Relaxed surfaces of W3TeS5 (Cmc21)

Miller indices refer to the conventional cell with roughly a = 9.7 Å, b = 5.6 Å, c = 13.1 Å. A slab's termination, or an adsorbate's site, needn't be the most stable one. Unless it was free, the lattice is the bulk crystal's, which may come from another functional.

A (001) slab (10 S, 2 Te and 6 W atoms), relaxed in r2SCAN+rVV10 with the first 6 atoms held:
18
Lattice="5.5772 0 0 -2.7874 4.8307 0 0 0 24.7781" pbc="T T F"
S 4.638 1.588 10.477
S -0.943 4.811 10.477
Te 1.845 3.195 10.873
S 3.727 0.03 13.905
S -1.837 3.243 13.905
S 0.939 1.626 13.977
S 4.634 1.588 7.371
S 1.848 3.199 7.442
S -0.94 4.808 7.371
W 3.688 0.009 8.934
W 0.899 1.557 8.931
W -1.835 3.199 8.934
W 4.628 1.633 15.472
W 1.889 3.271 15.463
W -0.899 4.824 15.472
S 3.732 0.02 17.007
S -1.848 3.243 17.007
Te 0.944 1.635 17.418
